Relaxed surfaces of Cd5Te4Mg2Sb2 (C2/c)

Miller indices refer to the conventional cell with roughly a = 6.6 Å, b = 6.6 Å, c = 38.6 Å, beta = 90.1°. A slab's termination, or an adsorbate's site, needn't be the most stable one. Unless it was free, the lattice is the bulk crystal's, which may come from another functional.

A (001) slab (20 Cd, 8 Mg, 8 Sb and 16 Te atoms), relaxed in r2SCAN+rVV10 with the first 40 atoms held:
52
Lattice="6.6218 0 0 0 6.6218 0 0 0 52.8516" pbc="T T F"
Te 1.74 0.03 11.851
Te 5.051 3.341 11.851
Cd 3.398 1.683 13.455
Cd 0.087 4.994 13.455
Te 5.055 0.03 15.059
Te 1.744 3.341 15.059
Mg 0.089 1.687 16.586
Mg 3.4 4.998 16.586
Te 1.722 0.009 18.115
Te 5.033 3.32 18.115
Cd 3.362 1.649 19.72
Cd 0.051 4.96 19.72
Sb 5.192 0.167 21.33
Sb 1.881 3.478 21.33
Cd 0.197 1.794 22.872
Cd 3.508 5.105 22.872
Cd 3.23 1.517 23.274
Cd 6.541 4.827 23.274
Sb 4.857 3.143 24.816
Sb 1.546 6.454 24.816
Cd 0.064 1.662 26.426
Cd 3.375 4.973 26.426
Te 1.704 3.302 28.032
Te 5.015 6.613 28.032
Mg 3.337 1.624 29.56
Mg 0.026 4.935 29.56
Te 4.993 3.281 31.087
Te 1.682 6.592 31.087
Cd 0.029 1.628 32.691
Cd 3.34 4.939 32.691
Te 1.686 3.281 34.295
Te 4.997 6.592 34.295
Mg 3.342 1.624 35.822
Mg 0.031 4.935 35.822
Te 4.975 3.302 37.35
Te 1.664 6.613 37.35
Cd 6.615 1.662 38.956
Cd 3.304 4.973 38.956
Sb 1.823 3.143 40.566
Sb 5.134 6.454 40.566
Te 4.843 0.239 8.733
Te 1.949 3.133 8.733
Cd 0.085 4.997 8.725
Mg 0.085 1.686 10.301
Mg 3.396 4.997 10.301
Cd 2.698 0.723 41.662
Cd 6.245 4.263 41.839
Cd 6.142 1.315 42.858
Cd 3.061 4.406 42.866
Sb 1.447 6.346 44.155
Sb 5.249 3.54 44.464
Cd 3.357 1.596 44.554

A (110) slab (30 Cd, 12 Mg, 12 Sb and 24 Te atoms), relaxed in r2SCAN+rVV10:
78
Lattice="4.6823 0 0 -0.0816 38.4717 0 0 0 26.5522" pbc="T T F"
Sb 1.168 1.421 6.96
Sb 1.131 21.239 7.095
Te 1.154 7.822 7.15
Te 1.141 14.27 7.176
Te 1.099 33.477 7.282
Te 1.113 27.389 7.401
Cd 3.427 38.226 7.512
Cd 3.472 19.97 7.734
Cd 3.495 9.099 7.944
Cd 3.508 2.803 7.968
Cd 3.482 15.518 8.043
Mg 3.44 32.298 8.091
Mg 3.454 26.183 8.178
Cd 1.133 19.2 9.403
Mg 1.158 6.456 9.54
Mg 1.145 12.796 9.5
Cd 1.169 0.254 9.633
Cd 1.123 22.569 9.562
Te 3.487 11.252 9.687
Cd 1.093 34.956 9.665
Te 3.5 4.901 9.761
Sb 3.475 17.674 9.798
Cd 1.108 28.742 9.847
Sb 3.433 36.593 9.755
Te 3.463 24.16 10.023
Te 3.448 30.365 10.037
Te 1.152 7.998 11.885
Te 1.14 14.329 11.854
Sb 1.168 1.7 12.043
Cd 3.493 9.628 12.02
Sb 1.126 21.029 12.046
Cd 3.481 15.938 12.133
Te 1.1 33.482 12.131
Cd 3.429 38.182 12.077
Cd 3.509 3.332 12.155
Cd 3.468 19.502 12.257
Te 1.114 27.202 12.25
Mg 3.442 31.947 12.323
Mg 3.456 25.651 12.378
Mg 1.158 6.515 14.229
Mg 1.145 12.811 14.174
Te 3.487 11.26 14.302
Cd 1.133 18.959 14.295
Te 3.5 4.98 14.421
Cd 1.12 22.524 14.419
Cd 1.092 35.129 14.397
Cd 1.172 0.28 14.475
Sb 3.475 17.432 14.506
Cd 1.108 28.834 14.533
Sb 3.432 36.761 14.509
Te 3.46 24.133 14.698
Te 3.448 30.464 14.667
Te 1.152 8.096 16.515
Te 1.138 14.301 16.53
Cd 3.493 9.72 16.706
Sb 1.167 1.869 16.798
Sb 1.126 20.788 16.754
Te 1.101 33.56 16.791
Cd 3.508 3.506 16.887
Te 1.113 27.21 16.865
Cd 3.432 38.208 16.919
Cd 3.478 15.892 16.99
Mg 3.443 32.006 17.012
Cd 3.468 19.262 17.149
Mg 3.456 25.666 17.052
Mg 1.146 12.279 18.374
Mg 1.16 6.164 18.461
Cd 1.119 22.944 18.51
Cd 1.105 29.363 18.608
Cd 1.092 35.659 18.584
Cd 1.128 18.492 18.818
Cd 1.174 0.236 19.04
Te 3.488 11.073 19.151
Te 3.502 4.984 19.27
Te 3.46 24.192 19.376
Te 3.447 30.64 19.402
Sb 3.47 17.223 19.457
Sb 3.433 37.041 19.592
